Relaxed structures from a DFT study of Si on Ta's site paired with one Ta vacancy in TaSi2 (P6222)

They can include metastable forms and reference structures, such as a clean host or a free molecule. Learned potentials proposed many of the starting structures, and made any amorphous part.

A periodic cell (Si109Ta52), relaxed in r2SCAN:
161
Lattice="0 0 -13.1139 -7.1649 -12.41 0 -14.3298 0 0" pbc="T T T"
Si -20.367 -11.759 -12.024
Si -10.811 -11.758 -12.016
Si -15.579 -11.748 -12.022
Ta -17.91 -10.342 -12.021
Ta -13.143 -10.337 -12.023
Ta -8.363 -10.344 -12.017
Si -15.45 -8.925 -12.022
Si -10.693 -8.912 -12.029
Si -5.914 -8.93 -12.022
Si -17.976 -7.619 -12.023
Si -13.201 -7.631 -12.026
Si -8.441 -7.619 -12.027
Ta -15.521 -6.203 -12.018
Ta -10.749 -6.206 -12.023
Ta -5.982 -6.208 -12.027
Si -13.076 -4.793 -12.014
Si -8.308 -4.8 -12.027
Si -3.52 -4.8 -12.027
Si -15.582 -3.49 -12.03
Si -10.81 -3.484 -12.027
Si -6.035 -3.485 -12.028
Ta -13.138 -2.069 -12.025
Ta -8.361 -2.069 -12.022
Ta -3.586 -2.077 -12.027
Si -10.686 -0.651 -12.023
Si -5.916 -0.657 -12.027
Si -1.139 -0.661 -12.024
Si -16.73 -5.451 -9.857
Ta -14.329 -12.399 -9.835
Si -16.715 -11.087 -9.834
Si -11.943 -11.085 -9.834
Si -7.171 -11.102 -9.836
Si -19.114 -9.589 -9.836
Si -14.327 -9.565 -9.817
Si -9.571 -9.583 -9.84
Ta -16.724 -8.277 -9.842
Ta -11.947 -8.27 -9.829
Ta -7.176 -8.278 -9.838
Si -14.328 -6.962 -9.822
Si -9.568 -6.963 -9.83
Si -4.791 -6.969 -9.849
Si -11.953 -5.455 -9.825
Si -7.169 -5.448 -9.843
Ta -14.334 -4.134 -9.833
Ta -9.554 -4.136 -9.838
Ta -4.781 -4.133 -9.847
Si -11.937 -2.825 -9.842
Si -7.164 -2.824 -9.839
Si -2.387 -2.836 -9.841
Si -14.334 -1.315 -9.84
Si -9.549 -1.3 -9.841
Si -4.779 -1.303 -9.84
Ta -11.942 0.001 -9.839
Ta -2.39 -0.006 -9.834
Si -17.854 -11.742 -7.655
Si -13.08 -11.741 -7.655
Ta -5.988 -10.343 -7.652
Si -17.988 -8.924 -7.655
Si -5.924 -7.621 -7.651
Ta -8.36 -6.202 -7.656
Ta -3.605 -6.215 -7.695
Si -10.802 -4.773 -7.655
Si -6.032 -4.794 -7.654
Si -8.295 -3.473 -7.654
Si -3.537 -3.487 -7.661
Si -13.073 -3.447 -7.665
Ta -15.526 -2.08 -7.655
Ta -10.737 -2.051 -7.659
Ta -5.973 -2.062 -7.652
Si -13.198 -0.647 -7.656
Si -8.309 -11.753 -7.646
Ta -15.539 -10.305 -7.638
Ta -10.754 -10.333 -7.641
Si -13.214 -8.864 -7.627
Si -8.437 -8.931 -7.647
Si -10.685 -7.63 -7.635
Si -15.555 -7.5 -7.588
Ta -13.162 -6.168 -7.603
Si -15.6 -4.864 -7.634
Si -3.642 -0.654 -7.645
Si -8.417 -0.633 -7.649
Si -20.367 -11.74 -5.459
Si -15.572 -11.723 -5.456
Si -10.815 -11.746 -5.454
Ta -17.928 -10.343 -5.468
Ta -13.15 -10.323 -5.486
Ta -8.381 -10.338 -5.453
Si -5.906 -8.921 -5.468
Si -17.973 -7.615 -5.468
Si -8.412 -7.61 -5.469
Ta -10.711 -6.174 -5.49
Ta -5.982 -6.212 -5.465
Si -3.501 -4.862 -5.489
Si -8.291 -4.793 -5.462
Si -12.854 -4.663 -5.46
Si -6.007 -3.492 -5.472
Si -15.568 -3.443 -5.457
Si -10.72 -3.425 -5.46
Ta -8.337 -2.053 -5.465
Ta -3.565 -2.104 -5.463
Ta -13.108 -2.044 -5.465
Si -5.907 -0.656 -5.46
Si -1.13 -0.662 -5.466
Si -10.681 -0.638 -5.467
Si -15.518 -8.894 -5.445
Si -10.8 -8.912 -5.383
Si -14.864 -5.944 -5.442
Si -12.936 -7.656 -5.303
Si -16.699 -11.083 -3.284
Si -11.939 -11.073 -3.276
Si -7.187 -11.092 -3.272
Si -19.114 -9.583 -3.281
Si -14.281 -9.554 -3.292
Si -9.631 -9.534 -3.259
Ta -7.191 -8.284 -3.278
Si -14.297 -7.012 -3.257
Si -9.613 -7.023 -3.291
Si -4.779 -6.981 -3.283
Si -16.644 -5.603 -3.34
Si -11.899 -5.507 -3.259
Si -7.178 -5.469 -3.284
Ta -14.303 -4.173 -3.316
Ta -4.759 -4.168 -3.294
Ta -9.535 -4.127 -3.267
Si -11.922 -2.851 -3.28
Si -2.368 -2.861 -3.279
Si -7.151 -2.838 -3.282
Si -14.329 -1.319 -3.285
Si -9.54 -1.307 -3.277
Si -4.772 -1.302 -3.281
Ta -11.94 -0.001 -3.28
Ta -7.159 -0.011 -3.274
Ta -2.386 -0.022 -3.287
Ta -16.721 -8.293 -3.239
Si -13.045 -8.901 -1.198
Si -10.833 -7.64 -1.179
Si -8.311 -11.756 -1.097
Si -17.841 -11.749 -1.097
Si -13.069 -11.749 -1.097
Ta -10.75 -10.358 -1.065
Ta -15.499 -10.343 -1.096
Ta -5.975 -10.346 -1.093
Si -17.978 -8.936 -1.083
Si -8.428 -8.936 -1.085
Si -15.473 -7.623 -1.063
Si -5.924 -7.622 -1.093
Ta -13.134 -6.193 -1.068
Ta -8.381 -6.211 -1.104
Ta -3.59 -6.212 -1.095
Si -15.585 -4.806 -1.117
Si -10.805 -4.796 -1.096
Si -6.035 -4.803 -1.104
Si -13.079 -3.487 -1.109
Si -8.297 -3.48 -1.09
Si -3.518 -3.502 -1.105
Ta -15.526 -2.076 -1.102
Ta -10.746 -2.062 -1.096
Ta -5.965 -2.079 -1.098
Si -13.195 -0.659 -1.098
Si -8.409 -0.655 -1.091
Si -3.639 -0.664 -1.101

A periodic cell (Si109Ta52), relaxed in r2SCAN:
161
Lattice="0 0 -13.1139 -7.1649 -12.41 0 -14.3298 0 0" pbc="T T T"
Si -20.364 -11.766 -12.02
Si -10.806 -11.751 -12.031
Si -15.583 -11.748 -12.024
Ta -17.913 -10.339 -12.026
Ta -13.138 -10.335 -12.028
Ta -8.355 -10.34 -12.031
Si -15.468 -8.915 -12.027
Si -10.685 -8.927 -12.029
Si -5.906 -8.925 -12.024
Si -17.965 -7.613 -12.022
Si -13.196 -7.613 -12.025
Si -8.417 -7.619 -12.022
Ta -15.524 -6.202 -12.023
Ta -10.739 -6.204 -12.026
Ta -5.96 -6.2 -12.018
Si -13.071 -4.784 -12.028
Si -8.287 -4.789 -12.021
Si -3.507 -4.782 -12.011
Si -15.595 -3.473 -12.008
Si -10.803 -3.477 -12.017
Si -6.014 -3.477 -12.016
Ta -13.132 -2.06 -12.018
Ta -8.355 -2.064 -12.024
Ta -3.577 -2.07 -12.014
Si -5.91 -0.653 -12.019
Si -1.118 -0.658 -12.012
Si -10.694 -0.649 -12.02
Ta -9.566 -12.403 -9.868
Si -14.314 -6.946 -9.858
Ta -14.309 -4.138 -9.866
Ta -14.335 -12.398 -9.834
Si -16.729 -11.101 -9.836
Si -11.943 -11.098 -9.837
Si -7.175 -11.108 -9.848
Si -19.114 -9.593 -9.846
Si -14.333 -9.569 -9.839
Si -9.553 -9.591 -9.839
Ta -16.716 -8.269 -9.825
Ta -11.936 -8.274 -9.845
Ta -7.161 -8.269 -9.839
Si -9.546 -6.959 -9.839
Si -4.763 -6.956 -9.832
Si -16.697 -5.425 -9.816
Si -11.925 -5.438 -9.843
Si -7.146 -5.439 -9.832
Ta -9.537 -4.134 -9.836
Ta -4.757 -4.114 -9.82
Si -11.945 -2.821 -9.828
Si -7.157 -2.817 -9.837
Si -9.55 -1.311 -9.842
Si -4.765 -1.31 -9.83
Ta -11.955 -0.018 -9.827
Si -2.277 -2.709 -9.726
Si -14.418 -1.426 -9.75
Si -8.295 -11.861 -7.668
Si -13.059 -11.76 -7.652
Ta -5.991 -10.374 -7.66
Ta -15.529 -10.322 -7.655
Ta -10.753 -10.34 -7.651
Si -17.985 -8.964 -7.668
Si -8.421 -8.959 -7.662
Si -13.176 -8.92 -7.658
Si -10.689 -7.615 -7.654
Si -5.916 -7.639 -7.651
Ta -13.099 -6.198 -7.69
Ta -8.353 -6.208 -7.652
Si -13.097 -3.458 -7.652
Si -8.293 -3.476 -7.652
Ta -10.729 -2.067 -7.659
Ta -5.97 -2.068 -7.654
Si -3.608 -0.674 -7.657
Si -8.418 -0.648 -7.654
Si -17.875 -11.768 -7.649
Si -15.435 -7.511 -7.643
Ta -17.887 -6.226 -7.62
Si -15.466 -4.816 -7.575
Si -10.814 -4.773 -7.649
Si -6.008 -4.783 -7.641
Si -3.44 -3.472 -7.641
Si -13.273 -0.7 -7.642
Si -15.469 -3.342 -5.594
Si -1.187 -0.817 -5.555
Si -20.368 -11.777 -5.466
Si -10.8 -11.77 -5.481
Si -15.595 -11.749 -5.469
Ta -17.941 -10.36 -5.465
Ta -8.386 -10.378 -5.48
Ta -13.152 -10.307 -5.468
Si -15.476 -8.982 -5.453
Si -6.006 -8.988 -5.463
Si -10.713 -8.924 -5.475
Si -18.199 -7.745 -5.466
Si -13.201 -7.557 -5.493
Si -8.436 -7.633 -5.469
Si -16.157 -6.529 -5.456
Ta -10.73 -6.203 -5.464
Ta -6.012 -6.225 -5.467
Si -13.092 -4.795 -5.475
Si -8.311 -4.795 -5.468
Si -3.632 -4.762 -5.487
Si -10.816 -3.493 -5.47
Si -6.032 -3.485 -5.466
Ta -8.356 -2.066 -5.467
Si -10.699 -0.667 -5.467
Si -5.913 -0.649 -5.472
Ta -13.104 -2.071 -5.44
Ta -3.582 -2.089 -5.449
Ta -19.105 -12.405 -3.277
Ta -14.33 -12.4 -3.285
Ta -9.551 -12.408 -3.289
Si -16.72 -11.097 -3.283
Si -11.941 -11.089 -3.287
Si -7.18 -11.114 -3.284
Si -19.125 -9.583 -3.28
Si -9.564 -9.586 -3.288
Si -14.342 -9.548 -3.273
Ta -7.183 -8.28 -3.274
Ta -16.741 -8.225 -3.317
Ta -11.956 -8.248 -3.293
Si -9.555 -6.957 -3.276
Si -4.816 -6.95 -3.26
Si -14.366 -6.821 -3.329
Si -16.634 -5.443 -3.288
Si -11.936 -5.43 -3.285
Si -7.166 -5.441 -3.274
Ta -9.54 -4.126 -3.277
Ta -4.765 -4.142 -3.27
Si -11.932 -2.822 -3.276
Si -7.158 -2.824 -3.277
Si -2.356 -2.835 -3.296
Si -14.339 -1.302 -3.29
Si -9.548 -1.306 -3.279
Si -4.77 -1.308 -3.277
Ta -14.309 -4.118 -3.243
Si -13.073 -11.753 -1.098
Si -8.305 -11.765 -1.092
Si -17.851 -11.749 -1.093
Ta -15.52 -10.333 -1.099
Ta -10.752 -10.337 -1.098
Ta -5.972 -10.341 -1.095
Si -17.965 -8.919 -1.104
Si -13.197 -8.911 -1.101
Si -8.425 -8.928 -1.096
Si -15.455 -7.607 -1.113
Si -10.695 -7.614 -1.1
Si -5.919 -7.618 -1.089
Ta -13.123 -6.201 -1.088
Ta -8.359 -6.202 -1.092
Ta -3.579 -6.198 -1.1
Si -15.562 -4.772 -1.065
Si -10.801 -4.784 -1.095
Si -6.023 -4.79 -1.087
Si -13.07 -3.47 -1.088
Si -8.292 -3.478 -1.089
Si -3.505 -3.477 -1.097
Ta -10.737 -2.062 -1.093
Ta -5.961 -2.069 -1.097
Ta -1.191 -2.064 -1.091
Si -13.198 -0.659 -1.099
Si -3.632 -0.656 -1.094
Si -8.413 -0.647 -1.096

A periodic cell (Si109Ta52), relaxed in r2SCAN:
161
Lattice="0 0 -13.1139 -7.1649 -12.41 0 -14.3298 0 0" pbc="T T T"
Si -20.363 -11.76 -12.023
Si -15.586 -11.758 -12.017
Si -10.805 -11.754 -12.018
Ta -17.916 -10.345 -12.019
Ta -13.139 -10.342 -12.017
Ta -8.363 -10.342 -12.021
Si -15.463 -8.923 -12.022
Si -10.697 -8.919 -12.023
Si -5.915 -8.929 -12.025
Si -17.978 -7.62 -12.025
Si -13.194 -7.608 -12.017
Si -8.431 -7.611 -12.016
Ta -15.521 -6.204 -12.026
Ta -10.753 -6.204 -12.02
Ta -5.975 -6.205 -12.024
Si -13.073 -4.802 -12.02
Si -8.306 -4.794 -12.021
Si -3.52 -4.796 -12.028
Si -15.58 -3.492 -12.033
Si -10.806 -3.493 -12.026
Si -6.036 -3.484 -12.026
Ta -13.135 -2.075 -12.025
Ta -8.359 -2.069 -12.02
Ta -3.584 -2.071 -12.027
Si -10.688 -0.656 -12.019
Si -5.914 -0.655 -12.021
Si -1.139 -0.661 -12.024
Si -16.732 -5.454 -9.865
Ta -14.329 -12.4 -9.835
Si -16.718 -11.092 -9.831
Si -11.938 -11.086 -9.829
Si -7.168 -11.102 -9.841
Si -19.116 -9.588 -9.836
Si -14.345 -9.574 -9.829
Si -9.566 -9.57 -9.828
Ta -16.729 -8.28 -9.843
Ta -11.945 -8.272 -9.824
Ta -7.174 -8.276 -9.842
Si -14.342 -6.969 -9.831
Si -9.569 -6.968 -9.828
Si -4.788 -6.969 -9.848
Si -11.932 -5.433 -9.82
Si -7.17 -5.445 -9.843
Ta -14.333 -4.139 -9.835
Ta -9.555 -4.131 -9.832
Ta -4.777 -4.134 -9.848
Si -11.928 -2.834 -9.835
Si -7.161 -2.824 -9.833
Si -2.385 -2.838 -9.842
Si -14.331 -1.317 -9.84
Si -9.551 -1.312 -9.836
Si -4.776 -1.306 -9.839
Ta -11.94 -0.006 -9.837
Ta -2.39 -0.001 -9.833
Si -17.856 -11.761 -7.65
Si -8.305 -11.756 -7.654
Si -13.085 -11.743 -7.651
Ta -5.982 -10.348 -7.651
Si -17.987 -8.927 -7.652
Si -13.212 -8.904 -7.658
Si -8.417 -8.924 -7.655
Ta -13.161 -6.177 -7.652
Ta -8.353 -6.195 -7.675
Ta -3.603 -6.213 -7.691
Si -13.071 -3.454 -7.67
Si -3.541 -3.481 -7.661
Ta -15.522 -2.082 -7.654
Si -13.191 -0.659 -7.659
Si -8.414 -0.641 -7.65
Ta -15.543 -10.313 -7.634
Ta -10.762 -10.315 -7.636
Si -5.932 -7.617 -7.645
Si -15.565 -7.515 -7.6
Si -10.746 -7.474 -7.554
Si -15.612 -4.861 -7.639
Si -10.736 -4.909 -7.556
Si -6.025 -4.793 -7.648
Si -8.292 -3.481 -7.647
Ta -10.727 -2.077 -7.649
Ta -5.964 -2.059 -7.649
Si -3.639 -0.643 -7.645
Si -20.359 -11.752 -5.463
Si -15.58 -11.732 -5.458
Si -10.807 -11.733 -5.459
Ta -17.925 -10.348 -5.467
Ta -13.167 -10.322 -5.472
Ta -8.369 -10.328 -5.465
Si -5.922 -8.914 -5.471
Si -17.972 -7.617 -5.465
Si -13.012 -7.642 -5.501
Si -8.505 -7.579 -5.478
Ta -5.977 -6.209 -5.455
Si -14.823 -5.862 -5.467
Si -3.494 -4.853 -5.487
Si -8.318 -4.804 -5.46
Si -12.704 -4.736 -5.491
Si -6.024 -3.501 -5.47
Si -15.551 -3.431 -5.457
Ta -13.097 -2.071 -5.465
Ta -3.564 -2.096 -5.465
Ta -8.325 -2.048 -5.468
Si -10.681 -0.663 -5.461
Si -5.905 -0.651 -5.464
Si -1.118 -0.657 -5.466
Si -15.491 -8.863 -5.439
Si -10.668 -8.836 -5.443
Si -10.697 -3.48 -5.446
Si -9.63 -6.843 -3.368
Si -16.723 -11.098 -3.278
Si -11.941 -11.091 -3.283
Si -7.17 -11.096 -3.276
Si -19.129 -9.582 -3.287
Si -14.347 -9.598 -3.279
Si -9.563 -9.579 -3.27
Ta -7.189 -8.259 -3.292
Si -14.393 -6.972 -3.293
Si -4.78 -6.97 -3.279
Si -16.674 -5.589 -3.341
Si -11.807 -5.572 -3.342
Si -7.168 -5.452 -3.281
Ta -14.279 -4.2 -3.336
Ta -4.746 -4.164 -3.296
Si -2.359 -2.869 -3.277
Si -11.91 -2.829 -3.278
Si -7.14 -2.833 -3.284
Si -14.322 -1.319 -3.281
Si -9.542 -1.316 -3.276
Si -4.766 -1.323 -3.28
Ta -11.942 -0.004 -3.28
Ta -7.159 -0.004 -3.281
Ta -2.384 -0.009 -3.285
Ta -16.744 -8.293 -3.239
Ta -11.965 -8.275 -3.247
Ta -9.513 -4.121 -3.236
Si -17.854 -11.759 -1.092
Si -13.075 -11.757 -1.091
Si -8.303 -11.759 -1.095
Ta -15.524 -10.349 -1.085
Ta -10.75 -10.34 -1.09
Ta -5.98 -10.344 -1.093
Si -17.986 -8.937 -1.085
Si -13.203 -8.924 -1.083
Si -8.427 -8.917 -1.095
Si -15.477 -7.626 -1.075
Si -10.673 -7.611 -1.099
Si -5.927 -7.62 -1.099
Ta -13.133 -6.207 -1.11
Ta -8.356 -6.209 -1.095
Ta -3.587 -6.21 -1.092
Si -15.579 -4.801 -1.123
Si -10.811 -4.795 -1.098
Si -6.02 -4.795 -1.103
Si -13.074 -3.503 -1.112
Si -8.284 -3.482 -1.083
Si -3.514 -3.497 -1.101
Ta -15.52 -2.08 -1.101
Ta -10.749 -2.067 -1.088
Ta -5.959 -2.07 -1.094
Si -13.193 -0.66 -1.094
Si -8.414 -0.655 -1.091
Si -3.636 -0.656 -1.097

A periodic cell (Si109Ta52), relaxed in r2SCAN:
161
Lattice="0 0 -13.1139 -7.1649 -12.41 0 -14.3298 0 0" pbc="T T T"
Si -20.356 -11.752 -12.022
Si -15.579 -11.749 -12.024
Si -10.799 -11.747 -12.02
Ta -17.909 -10.336 -12.024
Ta -13.132 -10.336 -12.028
Ta -8.356 -10.337 -12.022
Si -15.461 -8.916 -12.031
Si -10.686 -8.915 -12.033
Si -5.905 -8.923 -12.025
Si -17.967 -7.614 -12.024
Si -13.187 -7.609 -12.028
Si -8.421 -7.608 -12.018
Ta -15.525 -6.205 -12.026
Ta -10.74 -6.202 -12.027
Ta -5.963 -6.204 -12.019
Si -13.063 -4.794 -12.02
Si -8.296 -4.792 -12.021
Si -3.514 -4.795 -12.018
Si -15.577 -3.483 -12.023
Si -10.797 -3.488 -12.025
Si -6.025 -3.481 -12.02
Ta -13.128 -2.064 -12.019
Ta -8.351 -2.064 -12.02
Ta -3.576 -2.064 -12.017
Si -5.908 -0.65 -12.021
Si -1.132 -0.652 -12.018
Si -10.681 -0.65 -12.019
Si -14.316 -6.957 -9.873
Ta -14.327 -12.4 -9.835
Si -16.717 -11.098 -9.841
Si -11.934 -11.088 -9.836
Si -7.166 -11.104 -9.841
Si -19.112 -9.587 -9.841
Si -14.329 -9.572 -9.838
Si -9.56 -9.57 -9.833
Ta -16.716 -8.277 -9.833
Ta -11.932 -8.272 -9.842
Ta -7.162 -8.271 -9.842
Si -9.559 -6.969 -9.833
Si -4.762 -6.959 -9.827
Si -16.707 -5.444 -9.822
Si -11.91 -5.433 -9.842
Si -7.157 -5.443 -9.841
Ta -14.32 -4.134 -9.844
Ta -9.544 -4.128 -9.831
Ta -4.764 -4.135 -9.832
Si -11.923 -2.835 -9.83
Si -7.154 -2.823 -9.83
Si -2.372 -2.838 -9.829
Si -14.329 -1.319 -9.832
Si -9.55 -1.317 -9.834
Si -4.772 -1.31 -9.833
Ta -11.938 -0.008 -9.836
Ta -2.387 0 -9.833
Si -17.849 -11.778 -7.651
Si -8.3 -11.766 -7.652
Si -13.077 -11.746 -7.651
Ta -20.308 -10.359 -7.657
Ta -15.525 -10.337 -7.656
Si -17.976 -8.969 -7.667
Si -13.175 -8.913 -7.654
Si -8.418 -8.928 -7.659
Ta -13.123 -6.204 -7.73
Ta -8.339 -6.2 -7.679
Si -13.063 -3.495 -7.656
Si -3.501 -3.504 -7.656
Si -13.187 -0.67 -7.656
Si -8.408 -0.657 -7.653
Ta -10.751 -10.325 -7.641
Si -15.438 -7.56 -7.646
Si -5.923 -7.63 -7.648
Si -10.735 -7.48 -7.567
Ta -17.88 -6.246 -7.611
Si -15.485 -4.899 -7.596
Si -10.735 -4.931 -7.561
Si -6.019 -4.792 -7.641
Si -8.293 -3.489 -7.643
Ta -15.508 -2.092 -7.638
Ta -10.724 -2.095 -7.638
Ta -5.954 -2.067 -7.643
Si -3.631 -0.647 -7.645
Si -20.373 -11.77 -5.466
Si -15.595 -11.76 -5.468
Si -10.805 -11.728 -5.459
Ta -17.945 -10.37 -5.465
Ta -13.159 -10.313 -5.47
Ta -8.39 -10.336 -5.466
Si -6.019 -8.964 -5.473
Si -10.708 -8.82 -5.46
Si -18.189 -7.746 -5.464
Si -8.522 -7.582 -5.478
Si -13.117 -7.524 -5.502
Ta -5.998 -6.216 -5.458
Si -12.981 -4.837 -5.482
Si -8.345 -4.807 -5.465
Si -3.57 -4.766 -5.476
Si -15.501 -3.543 -5.45
Si -6.049 -3.501 -5.461
Ta -13.113 -2.083 -5.467
Ta -8.347 -2.064 -5.469
Ta -3.558 -2.089 -5.467
Si -10.695 -0.691 -5.457
Si -1.13 -0.677 -5.458
Si -5.905 -0.649 -5.464
Si -15.467 -9 -5.449
Si -16.088 -6.568 -5.441
Si -10.833 -3.594 -5.444
Si -9.644 -6.827 -3.369
Si -11.843 -5.538 -3.361
Ta -19.108 -12.403 -3.281
Ta -14.328 -12.399 -3.287
Ta -9.553 -12.403 -3.28
Si -16.722 -11.098 -3.284
Si -11.943 -11.078 -3.284
Si -7.177 -11.09 -3.274
Si -19.139 -9.572 -3.285
Si -14.35 -9.551 -3.281
Si -9.576 -9.563 -3.279
Ta -16.75 -8.237 -3.313
Ta -11.977 -8.247 -3.264
Ta -7.198 -8.249 -3.286
Si -4.811 -6.941 -3.261
Si -14.364 -6.829 -3.344
Si -16.651 -5.451 -3.283
Si -7.179 -5.439 -3.28
Ta -4.755 -4.141 -3.277
Si -11.922 -2.818 -3.277
Si -7.151 -2.823 -3.281
Si -2.363 -2.819 -3.277
Si -14.321 -1.312 -3.273
Si -9.548 -1.314 -3.28
Si -4.769 -1.31 -3.281
Ta -14.29 -4.132 -3.243
Ta -9.527 -4.116 -3.245
Si -8.3 -11.752 -1.093
Si -17.851 -11.75 -1.096
Si -13.079 -11.75 -1.097
Ta -15.52 -10.338 -1.099
Ta -10.752 -10.332 -1.094
Ta -5.973 -10.335 -1.093
Si -17.97 -8.919 -1.103
Si -13.199 -8.909 -1.096
Si -8.431 -8.912 -1.096
Si -15.457 -7.608 -1.118
Si -10.678 -7.603 -1.111
Si -5.927 -7.616 -1.093
Ta -13.126 -6.195 -1.098
Ta -8.357 -6.204 -1.096
Ta -3.58 -6.199 -1.099
Si -15.558 -4.782 -1.074
Si -10.81 -4.791 -1.101
Si -6.024 -4.79 -1.094
Si -13.055 -3.483 -1.088
Si -8.289 -3.478 -1.083
Si -3.509 -3.482 -1.09
Ta -15.517 -2.066 -1.087
Ta -10.739 -2.061 -1.087
Ta -5.959 -2.065 -1.094
Si -13.189 -0.65 -1.09
Si -8.411 -0.649 -1.094
Si -3.64 -0.647 -1.092

A periodic cell (Si109Ta52), relaxed in r2SCAN:
161
Lattice="0 0 -13.1139 -7.1649 -12.41 0 -14.3298 0 0" pbc="T T T"
Si -13.144 -7.471 -12.103
Si -13.137 -4.929 -12.105
Si -20.366 -11.779 -12.03
Si -15.583 -11.751 -12.017
Si -10.804 -11.753 -12.022
Ta -8.36 -10.351 -12.026
Ta -17.917 -10.35 -12.022
Ta -13.131 -10.319 -12.031
Si -15.47 -8.92 -12.013
Si -10.698 -8.921 -12.028
Si -5.914 -8.934 -12.025
Si -17.971 -7.618 -12.026
Si -8.423 -7.624 -12.027
Ta -15.538 -6.197 -11.995
Ta -10.739 -6.21 -11.989
Ta -5.977 -6.207 -12.028
Si -8.31 -4.795 -12.024
Si -3.525 -4.796 -12.029
Si -15.578 -3.5 -12.033
Si -10.809 -3.491 -12.015
Si -6.036 -3.481 -12.029
Ta -13.147 -2.1 -12.036
Ta -8.362 -2.065 -12.023
Ta -3.592 -2.069 -12.029
Si -10.692 -0.663 -12.019
Si -1.143 -0.668 -12.024
Si -5.917 -0.643 -12.028
Si -16.73 -5.448 -9.851
Ta -14.33 -12.395 -9.838
Si -16.719 -11.09 -9.833
Si -11.946 -11.086 -9.84
Si -7.168 -11.106 -9.842
Si -19.113 -9.589 -9.838
Si -14.334 -9.559 -9.836
Si -9.561 -9.586 -9.841
Ta -16.727 -8.279 -9.837
Ta -11.953 -8.272 -9.839
Ta -7.171 -8.278 -9.838
Si -14.329 -6.972 -9.829
Si -9.558 -6.965 -9.829
Si -4.792 -6.97 -9.849
Si -11.967 -5.441 -9.833
Si -7.17 -5.45 -9.839
Ta -14.335 -4.136 -9.828
Ta -9.555 -4.138 -9.83
Ta -4.787 -4.134 -9.846
Si -11.948 -2.837 -9.844
Si -7.168 -2.826 -9.839
Si -2.389 -2.84 -9.845
Si -14.331 -1.328 -9.844
Si -9.55 -1.305 -9.839
Si -4.783 -1.306 -9.841
Ta -11.945 -0.007 -9.84
Ta -2.391 -0.008 -9.835
Si -8.303 -11.764 -7.653
Si -17.86 -11.747 -7.657
Si -13.086 -11.743 -7.654
Ta -5.983 -10.345 -7.652
Si -17.987 -8.925 -7.651
Si -13.211 -8.892 -7.656
Si -8.428 -8.929 -7.653
Ta -3.612 -6.214 -7.696
Si -10.808 -4.785 -7.653
Si -6.034 -4.793 -7.655
Si -13.075 -3.458 -7.66
Si -8.296 -3.475 -7.651
Si -3.539 -3.484 -7.663
Ta -15.525 -2.086 -7.655
Ta -10.74 -2.057 -7.658
Ta -5.974 -2.061 -7.652
Si -13.198 -0.653 -7.66
Si -3.643 -0.656 -7.653
Ta -15.537 -10.313 -7.639
Ta -10.755 -10.338 -7.648
Si -10.698 -7.612 -7.649
Si -5.922 -7.625 -7.649
Si -15.563 -7.507 -7.609
Ta -13.162 -6.165 -7.614
Ta -8.363 -6.203 -7.649
Si -15.603 -4.879 -7.612
Si -8.419 -0.637 -7.65
Si -10.812 -11.756 -5.466
Si -20.352 -11.748 -5.465
Si -15.582 -11.73 -5.46
Ta -17.92 -10.345 -5.469
Ta -13.155 -10.311 -5.473
Ta -8.359 -10.344 -5.466
Si -10.678 -8.918 -5.472
Si -5.896 -8.923 -5.465
Si -17.96 -7.616 -5.464
Si -13.129 -7.634 -5.479
Si -8.407 -7.617 -5.462
Ta -10.711 -6.189 -5.461
Ta -5.983 -6.212 -5.466
Si -8.295 -4.793 -5.458
Si -3.514 -4.849 -5.497
Si -6.012 -3.49 -5.472
Si -15.575 -3.412 -5.452
Si -10.727 -3.446 -5.461
Ta -8.344 -2.061 -5.465
Ta -3.574 -2.092 -5.466
Ta -13.106 -2.047 -5.47
Si -1.127 -0.658 -5.467
Si -10.681 -0.643 -5.469
Si -5.912 -0.65 -5.465
Si -15.507 -8.855 -5.444
Si -14.919 -5.899 -5.365
Si -12.852 -4.676 -5.444
Si -16.717 -11.092 -3.281
Si -11.946 -11.09 -3.278
Si -7.166 -11.103 -3.279
Si -19.098 -9.581 -3.278
Si -14.338 -9.586 -3.28
Si -9.552 -9.586 -3.271
Ta -11.936 -8.275 -3.298
Ta -7.165 -8.286 -3.277
Si -9.557 -6.968 -3.267
Si -4.778 -6.971 -3.283
Si -16.664 -5.575 -3.335
Si -7.161 -5.462 -3.277
Ta -14.317 -4.164 -3.337
Ta -9.554 -4.157 -3.26
Ta -4.761 -4.163 -3.295
Si -2.383 -2.853 -3.268
Si -11.929 -2.829 -3.284
Si -7.163 -2.844 -3.277
Si -14.327 -1.32 -3.282
Si -9.548 -1.315 -3.279
Si -4.777 -1.32 -3.279
Ta -11.937 -0.002 -3.282
Ta -7.165 -0.002 -3.28
Ta -2.391 -0.007 -3.283
Ta -16.725 -8.269 -3.229
Si -12 -5.572 -3.178
Si -14.222 -6.866 -3.086
Si -17.849 -11.762 -1.093
Si -8.305 -11.766 -1.095
Si -13.078 -11.734 -1.099
Ta -20.304 -10.351 -1.094
Ta -15.513 -10.328 -1.086
Ta -10.742 -10.348 -1.089
Si -17.963 -8.932 -1.081
Si -8.436 -8.923 -1.091
Si -13.21 -8.832 -1.104
Si -10.715 -7.606 -1.085
Si -5.915 -7.621 -1.096
Ta -8.351 -6.212 -1.097
Ta -3.591 -6.207 -1.099
Si -15.567 -4.81 -1.11
Si -10.88 -4.826 -1.071
Si -6.023 -4.797 -1.101
Si -13.069 -3.579 -1.114
Si -8.315 -3.492 -1.083
Si -3.503 -3.509 -1.1
Ta -10.756 -2.087 -1.092
Ta -5.968 -2.072 -1.097
Ta -1.201 -2.075 -1.096
Si -13.19 -0.688 -1.103
Si -8.421 -0.653 -1.094
Si -3.639 -0.658 -1.097
Si -15.429 -7.602 -1.044
